Relaxed structures from a DFT study of interstitial B at the Lomer edge dislocation in Si (Fd-3m)

They can include metastable forms and reference structures, such as a clean host or a free molecule. Learned potentials proposed many of the starting structures, and made any amorphous part.

The defect in the dipole's cell (BSi560, charge +1), relaxed in r2SCAN:
561
Lattice="19.118 -19.3038 -1.9265 19.1181 19.3038 1.9234 0 0 15.3992" pbc="T T T"
Si 19.19 -17.247 -0.001
Si 21.207 -15.864 -0.003
Si 17.378 -15.842 -0.002
Si 15.896 -11.672 -0.002
Si 19.626 -11.734 -0.003
Si 23.465 -11.73 -0.004
Si 12.114 -11.567 0.003
Si 25.447 -10.37 -0.005
Si 14.044 -10.298 0
Si 17.787 -10.305 -0.003
Si 21.55 -10.339 -0.005
Si 8.269 -6.471 0.002
Si 12.111 -6.474 -0.001
Si 15.829 -6.301 -0.003
Si 19.549 -6.164 -0.002
Si 23.402 -6.162 -0.009
Si 31.299 -6.07 -0.017
Si 27.362 -6.049 -0.008
Si 10.192 -5.237 0.001
Si 6.487 -5.021 0.002
Si 13.898 -5.021 -0.002
Si 17.587 -4.801 -0.004
Si 21.42 -4.769 -0.001
Si 25.297 -4.747 -0.01
Si 33.342 -4.746 -0.005
Si 29.35 -4.626 -0.029
Si 8.998 -1.243 0
Si 11.38 -1.244 0
Si 5.406 -0.763 0.001
Si 14.97 -0.761 -0.005
Si 1.537 -0.707 0.001
Si 18.845 -0.696 -0.009
Si 35.901 -0.666 -0.002
Si 22.725 -0.65 -0.024
Si 26.668 -0.558 0.018
Si 31.962 -0.548 -0.003
Si 24.52 0.793 0.092
Si 27.184 -2.034 1.832
Si 18.844 -18.592 1.924
Si 17.572 -14.485 1.923
Si 21.388 -14.494 1.922
Si 19.524 -13.104 1.921
Si 23.389 -13.133 1.921
Si 15.821 -12.989 1.922
Si 10.185 -9.017 1.927
Si 14.049 -9.009 1.923
Si 17.795 -8.965 1.922
Si 21.558 -8.945 1.92
Si 25.455 -8.935 1.919
Si 29.32 -8.94 1.919
Si 8.259 -7.747 1.927
Si 12.124 -7.749 1.926
Si 15.898 -7.616 1.922
Si 23.479 -7.562 1.918
Si 19.644 -7.536 1.922
Si 27.39 -7.496 1.916
Si 10.192 -3.991 1.925
Si 6.581 -3.72 1.926
Si 13.803 -3.719 1.922
Si 17.398 -3.44 1.919
Si 21.258 -3.379 1.926
Si 33.476 -3.351 1.922
Si 25.193 -3.346 1.913
Si 29.386 -3.195 1.885
Si 8.503 -2.477 1.925
Si 11.881 -2.475 1.925
Si 4.984 -2.096 1.926
Si 15.402 -2.09 1.921
Si 19.215 -2.025 1.922
Si 35.572 -2.022 1.923
Si 23.103 -1.935 1.931
Si 31.583 -1.91 1.916
Si 7.931 1.896 1.924
Si 12.436 1.896 1.923
Si 3.93 2.023 1.925
Si 16.429 2.032 1.918
Si 20.278 2.094 1.902
Si 34.508 2.097 1.925
Si 27.577 2.413 1.942
Si 30.984 2.472 1.93
Si 10.182 3.11 1.923
Si 6.035 3.344 1.924
Si 14.328 3.347 1.922
Si 18.266 3.457 1.92
Si 22.074 3.53 1.904
Si 32.909 3.72 1.924
Si 29.263 3.953 1.938
Si 8.253 7.481 1.922
Si 12.127 7.478 1.922
Si 16.029 7.572 1.922
Si 19.854 7.587 1.917
Si 23.6 7.622 1.928
Si 27.363 7.737 1.927
Si 10.193 8.918 1.921
Si 14.053 8.929 1.922
Si 17.937 8.973 1.921
Si 21.715 8.989 1.926
Si 25.448 9.011 1.927
Si 29.304 9.004 1.927
Si 23.678 12.997 1.926
Si 16.114 13.137 1.924
Si 19.976 13.112 1.925
Si 18.112 14.499 1.925
Si 21.926 14.491 1.925
Si 25.655 3.672 1.959
Si 23.974 2.104 2.062
Si 22.677 -0.428 3.744
Si 19.187 -17.247 3.848
Si 21.205 -15.865 3.847
Si 17.374 -15.842 3.847
Si 15.895 -11.674 3.846
Si 19.627 -11.734 3.845
Si 23.467 -11.731 3.845
Si 12.116 -11.565 3.847
Si 25.448 -10.369 3.845
Si 14.045 -10.297 3.847
Si 17.787 -10.307 3.844
Si 21.551 -10.339 3.844
Si 12.115 -6.472 3.849
Si 15.835 -6.299 3.846
Si 19.559 -6.157 3.845
Si 23.422 -6.155 3.841
Si 27.382 -6.055 3.84
Si 31.301 -6.064 3.847
Si 13.903 -5.019 3.848
Si 17.596 -4.798 3.843
Si 21.44 -4.763 3.84
Si 25.333 -4.751 3.837
Si 33.348 -4.746 3.849
Si 29.356 -4.611 3.85
Si 8.998 -1.243 3.85
Si 11.379 -1.245 3.85
Si 14.961 -0.761 3.846
Si 18.814 -0.685 3.84
Si 35.902 -0.668 3.848
Si 7.54 0.546 3.85
Si 12.83 0.549 3.849
Si 16.76 0.687 3.846
Si 20.587 0.783 3.849
Si 34.087 0.758 3.848
Si 28.112 1.148 3.845
Si 10.184 4.571 3.848
Si 6.162 4.742 3.848
Si 14.204 4.742 3.849
Si 18.085 4.824 3.847
Si 21.862 4.865 3.842
Si 33.01 5.024 3.847
Si 8.224 6.034 3.848
Si 12.145 6.034 3.848
Si 16.09 6.176 3.849
Si 19.935 6.237 3.845
Si 14.063 10.359 3.848
Si 17.949 10.356 3.85
Si 16.034 11.737 3.849
Si 12.142 11.802 3.845
Si 20.308 17.253 3.849
Si 8.272 -6.471 3.852
Si 10.195 -5.237 3.85
Si 6.489 -5.021 3.852
Si 27.034 -0.909 3.854
Si 5.407 -0.763 3.85
Si 1.537 -0.707 3.851
Si 31.955 -0.562 3.85
Si 3.598 0.67 3.85
B 23.909 1.221 3.852
Si 30.499 1.23 3.854
Si 25.585 5.006 3.858
Si 29.286 5.216 3.851
Si 23.665 6.31 3.855
Si 27.374 6.463 3.854
Si 31.214 6.456 3.85
Si 21.718 10.324 3.851
Si 25.449 10.295 3.851
Si 19.875 11.746 3.851
Si 23.608 11.684 3.851
Si 22.117 15.846 3.85
Si 18.295 15.868 3.85
Si 25.009 -0.13 4.719
Si 23.851 2.168 5.63
Si 21.35 -3.313 5.712
Si 23.296 -1.846 5.712
Si 18.845 -18.591 5.774
Si 17.571 -14.485 5.771
Si 21.388 -14.494 5.771
Si 19.524 -13.104 5.77
Si 23.389 -13.133 5.771
Si 15.819 -12.989 5.771
Si 10.187 -9.017 5.775
Si 14.05 -9.009 5.771
Si 17.794 -8.966 5.767
Si 21.559 -8.944 5.766
Si 25.455 -8.935 5.77
Si 29.32 -8.938 5.773
Si 8.26 -7.746 5.777
Si 12.125 -7.749 5.774
Si 15.899 -7.616 5.769
Si 23.482 -7.561 5.766
Si 19.644 -7.538 5.762
Si 27.389 -7.494 5.773
Si 10.2 -3.991 5.775
Si 6.585 -3.72 5.777
Si 13.816 -3.716 5.773
Si 17.426 -3.435 5.764
Si 25.284 -3.391 5.78
Si 33.492 -3.355 5.778
Si 29.444 -3.225 5.832
Si 8.508 -2.478 5.775
Si 11.89 -2.473 5.775
Si 4.988 -2.096 5.776
Si 15.421 -2.088 5.77
Si 19.253 -2.013 5.756
Si 35.581 -2.023 5.775
Si 31.607 -1.916 5.786
Si 7.93 1.896 5.774
Si 12.432 1.896 5.774
Si 3.929 2.024 5.775
Si 16.42 2.031 5.775
Si 20.254 2.103 5.79
Si 34.501 2.098 5.771
Si 27.553 2.396 5.754
Si 30.973 2.477 5.773
Si 10.18 3.111 5.774
Si 6.034 3.344 5.773
Si 14.322 3.348 5.776
Si 18.249 3.462 5.777
Si 21.999 3.6 5.826
Si 25.619 3.649 5.75
Si 32.901 3.722 5.771
Si 29.239 3.946 5.761
Si 8.254 7.481 5.773
Si 12.127 7.479 5.774
Si 16.029 7.573 5.777
Si 19.855 7.586 5.781
Si 23.599 7.625 5.777
Si 27.364 7.738 5.776
Si 10.193 8.92 5.773
Si 14.053 8.93 5.776
Si 17.938 8.973 5.778
Si 21.714 8.991 5.778
Si 25.448 9.011 5.777
Si 29.304 9.005 5.775
Si 23.679 12.996 5.776
Si 16.118 13.135 5.776
Si 19.978 13.111 5.776
Si 18.115 14.499 5.776
Si 21.928 14.491 5.776
Si 27.29 -2.068 5.859
Si 24.541 0.792 7.55
Si 21.456 -4.736 7.648
Si 19.194 -17.247 7.698
Si 21.209 -15.864 7.697
Si 17.384 -15.84 7.697
Si 15.894 -11.674 7.695
Si 19.627 -11.734 7.693
Si 23.466 -11.73 7.695
Si 12.113 -11.57 7.69
Si 25.448 -10.369 7.696
Si 14.042 -10.3 7.693
Si 17.786 -10.307 7.691
Si 21.551 -10.338 7.691
Si 8.274 -6.471 7.701
Si 12.116 -6.475 7.699
Si 15.837 -6.299 7.692
Si 23.417 -6.159 7.69
Si 19.573 -6.141 7.666
Si 27.383 -6.063 7.709
Si 31.314 -6.083 7.723
Si 10.197 -5.237 7.7
Si 6.491 -5.021 7.702
Si 13.905 -5.021 7.697
Si 17.599 -4.797 7.688
Si 25.33 -4.765 7.709
Si 33.35 -4.748 7.706
Si 29.374 -4.646 7.742
Si 9.001 -1.242 7.699
Si 11.383 -1.244 7.7
Si 5.408 -0.763 7.7
Si 14.974 -0.761 7.695
Si 1.538 -0.707 7.701
Si 18.854 -0.689 7.686
Si 35.902 -0.666 7.699
Si 22.733 -0.626 7.687
Si 26.682 -0.583 7.663
Si 31.964 -0.549 7.704
Si 7.541 0.546 7.699
Si 12.838 0.547 7.697
Si 3.599 0.67 7.7
Si 16.783 0.677 7.695
Si 20.667 0.737 7.691
Si 34.093 0.765 7.7
Si 28.113 1.225 7.7
Si 30.496 1.235 7.696
Si 10.185 4.571 7.699
Si 6.162 4.742 7.698
Si 14.204 4.743 7.702
Si 18.086 4.823 7.707
Si 25.567 4.976 7.675
Si 33.008 5.023 7.695
Si 29.281 5.21 7.682
Si 8.224 6.035 7.698
Si 12.145 6.034 7.701
Si 16.091 6.175 7.704
Si 19.924 6.248 7.726
Si 23.668 6.313 7.704
Si 27.358 6.441 7.687
Si 31.208 6.452 7.688
Si 21.719 10.324 7.703
Si 25.451 10.295 7.701
Si 14.064 10.359 7.703
Si 17.95 10.356 7.705
Si 16.035 11.738 7.704
Si 19.876 11.746 7.703
Si 23.609 11.684 7.702
Si 12.143 11.802 7.705
Si 22.121 15.846 7.7
Si 18.302 15.867 7.701
Si 20.312 17.253 7.7
Si 21.855 4.889 7.753
Si 18.845 -18.59 9.624
Si 17.576 -14.483 9.621
Si 21.39 -14.493 9.621
Si 19.527 -13.102 9.62
Si 23.39 -13.133 9.62
Si 15.825 -12.987 9.621
Si 10.183 -9.028 9.623
Si 14.047 -9.015 9.619
Si 17.798 -8.959 9.608
Si 21.555 -8.946 9.616
Si 25.452 -8.936 9.622
Si 29.32 -8.942 9.629
Si 12.121 -7.756 9.623
Si 8.263 -7.747 9.627
Si 15.896 -7.618 9.617
Si 23.475 -7.563 9.616
Si 19.649 -7.526 9.598
Si 27.387 -7.5 9.631
Si 10.192 -3.992 9.625
Si 6.581 -3.719 9.626
Si 13.802 -3.721 9.622
Si 17.393 -3.445 9.614
Si 21.233 -3.412 9.601
Si 25.177 -3.343 9.616
Si 33.466 -3.344 9.626
Si 29.329 -3.129 9.626
Si 8.504 -2.476 9.624
Si 11.881 -2.476 9.625
Si 4.984 -2.096 9.626
Si 15.402 -2.093 9.62
Si 19.212 -2.036 9.61
Si 23.077 -1.993 9.601
Si 35.568 -2.019 9.624
Si 27.071 -1.899 9.617
Si 31.57 -1.9 9.627
Si 7.933 1.896 9.624
Si 12.443 1.895 9.623
Si 3.933 2.023 9.624
Si 16.445 2.027 9.622
Si 20.307 2.065 9.621
Si 24.09 2.086 9.561
Si 34.517 2.1 9.623
Si 27.607 2.464 9.62
Si 30.994 2.473 9.62
Si 10.186 3.11 9.623
Si 6.037 3.344 9.623
Si 14.337 3.344 9.624
Si 18.289 3.443 9.624
Si 22.118 3.478 9.628
Si 25.686 3.713 9.625
Si 32.916 3.721 9.62
Si 29.298 3.981 9.619
Si 8.254 7.481 9.623
Si 12.127 7.479 9.626
Si 16.03 7.573 9.63
Si 19.851 7.593 9.648
Si 23.607 7.625 9.627
Si 27.361 7.725 9.613
Si 10.193 8.919 9.626
Si 14.053 8.93 9.629
Si 17.935 8.978 9.639
Si 21.717 8.988 9.628
Si 25.454 9.011 9.627
Si 29.299 8.996 9.618
Si 23.681 12.996 9.626
Si 16.119 13.136 9.629
Si 19.98 13.112 9.628
Si 18.117 14.499 9.627
Si 21.93 14.491 9.626
Si 19.194 -17.247 11.548
Si 21.21 -15.864 11.547
Si 17.385 -15.839 11.547
Si 15.899 -11.669 11.544
Si 19.626 -11.734 11.544
Si 23.464 -11.731 11.545
Si 25.446 -10.371 11.545
Si 14.045 -10.298 11.549
Si 17.791 -10.299 11.539
Si 21.548 -10.339 11.542
Si 12.108 -6.478 11.547
Si 15.825 -6.305 11.543
Si 19.54 -6.176 11.536
Si 23.401 -6.161 11.54
Si 27.356 -6.041 11.547
Si 13.895 -5.024 11.547
Si 17.583 -4.805 11.54
Si 21.408 -4.787 11.531
Si 25.296 -4.739 11.542
Si 8.999 -1.242 11.549
Si 11.381 -1.244 11.549
Si 14.972 -0.762 11.545
Si 18.849 -0.699 11.539
Si 22.73 -0.656 11.531
Si 35.901 -0.665 11.548
Si 26.66 -0.549 11.546
Si 31.96 -0.547 11.55
Si 7.54 0.546 11.549
Si 12.838 0.546 11.547
Si 3.599 0.67 11.55
Si 16.784 0.672 11.544
Si 20.667 0.719 11.542
Si 24.534 0.782 11.538
Si 34.093 0.767 11.548
Si 28.118 1.239 11.547
Si 30.5 1.242 11.548
Si 10.188 4.57 11.548
Si 6.164 4.741 11.548
Si 14.213 4.739 11.549
Si 18.105 4.81 11.548
Si 25.597 5.014 11.549
Si 33.014 5.024 11.546
Si 29.303 5.228 11.546
Si 8.226 6.033 11.548
Si 12.151 6.031 11.549
Si 16.106 6.166 11.55
Si 27.384 6.464 11.549
Si 31.226 6.466 11.545
Si 20.306 17.254 11.549
Si 12.116 -11.569 11.553
Si 8.27 -6.472 11.551
Si 31.281 -6.046 11.551
Si 10.192 -5.238 11.55
Si 6.488 -5.021 11.551
Si 33.335 -4.739 11.551
Si 29.32 -4.582 11.552
Si 5.407 -0.763 11.55
Si 1.537 -0.707 11.551
Si 21.918 4.82 11.554
Si 19.967 6.204 11.556
Si 23.678 6.312 11.553
Si 21.723 10.323 11.553
Si 25.455 10.295 11.551
Si 14.067 10.354 11.56
Si 17.946 10.365 11.557
Si 16.032 11.742 11.556
Si 19.879 11.745 11.553
Si 23.612 11.684 11.552
Si 12.148 11.791 11.568
Si 22.116 15.848 11.55
Si 18.292 15.871 11.551
Si 18.845 -18.591 13.473
Si 17.573 -14.483 13.473
Si 21.388 -14.493 13.472
Si 19.525 -13.102 13.471
Si 23.389 -13.133 13.47
Si 15.824 -12.985 13.471
Si 10.185 -9.019 13.476
Si 14.047 -9.011 13.473
Si 17.792 -8.967 13.47
Si 21.552 -8.948 13.467
Si 25.449 -8.935 13.468
Si 29.314 -8.936 13.47
Si 12.122 -7.751 13.475
Si 8.259 -7.747 13.477
Si 15.895 -7.617 13.471
Si 23.471 -7.565 13.466
Si 19.639 -7.539 13.469
Si 27.378 -7.491 13.468
Si 10.19 -3.993 13.475
Si 6.58 -3.719 13.476
Si 13.799 -3.721 13.471
Si 17.388 -3.449 13.466
Si 21.225 -3.416 13.459
Si 25.168 -3.344 13.468
Si 33.463 -3.342 13.474
Si 29.32 -3.122 13.476
Si 8.502 -2.476 13.474
Si 11.879 -2.477 13.474
Si 4.983 -2.096 13.475
Si 15.399 -2.094 13.47
Si 19.203 -2.039 13.466
Si 23.073 -2.005 13.458
Si 35.567 -2.019 13.473
Si 27.056 -1.894 13.478
Si 31.567 -1.898 13.474
Si 7.933 1.896 13.474
Si 12.442 1.895 13.472
Si 3.932 2.023 13.474
Si 16.445 2.024 13.47
Si 20.305 2.061 13.467
Si 24.108 2.089 13.505
Si 34.518 2.101 13.472
Si 27.615 2.467 13.474
Si 30.998 2.475 13.475
Si 10.186 3.109 13.473
Si 6.037 3.344 13.473
Si 14.338 3.342 13.473
Si 18.288 3.441 13.472
Si 22.123 3.466 13.482
Si 25.699 3.721 13.482
Si 32.919 3.723 13.472
Si 29.304 3.984 13.475
Si 8.253 7.479 13.473
Si 12.129 7.475 13.475
Si 16.037 7.566 13.473
Si 19.861 7.582 13.469
Si 23.609 7.622 13.478
Si 27.366 7.729 13.482
Si 10.194 8.915 13.476
Si 14.061 8.919 13.476
Si 17.943 8.97 13.473
Si 21.72 8.986 13.477
Si 25.456 9.01 13.477
Si 29.304 8.999 13.478
Si 23.678 12.997 13.475
Si 16.108 13.143 13.478
Si 19.975 13.114 13.476
Si 18.11 14.501 13.476
Si 21.926 14.492 13.475
Si 7.54 0.546 15.399
Si 12.836 0.547 15.397
Si 3.599 0.67 15.399
Si 16.78 0.675 15.396
Si 20.66 0.727 15.397
Si 34.093 0.766 15.397
Si 28.119 1.232 15.396
Si 30.5 1.239 15.401
Si 10.186 4.57 15.398
Si 6.162 4.741 15.398
Si 14.208 4.741 15.396
Si 18.095 4.818 15.391
Si 21.885 4.851 15.381
Si 25.583 4.987 15.426
Si 33.013 5.025 15.398
Si 29.291 5.212 15.413
Si 8.225 6.033 15.398
Si 12.148 6.03 15.398
Si 16.099 6.169 15.397
Si 19.947 6.225 15.389
Si 23.675 6.308 15.404
Si 27.371 6.449 15.411
Si 31.216 6.456 15.404
Si 21.719 10.324 15.4
Si 25.45 10.295 15.4
Si 14.064 10.356 15.393
Si 17.948 10.358 15.396
Si 16.032 11.738 15.397
Si 19.875 11.746 15.4
Si 23.609 11.684 15.4
Si 12.142 11.797 15.39
Si 22.115 15.847 15.4
Si 18.29 15.871 15.4
Si 20.305 17.254 15.399
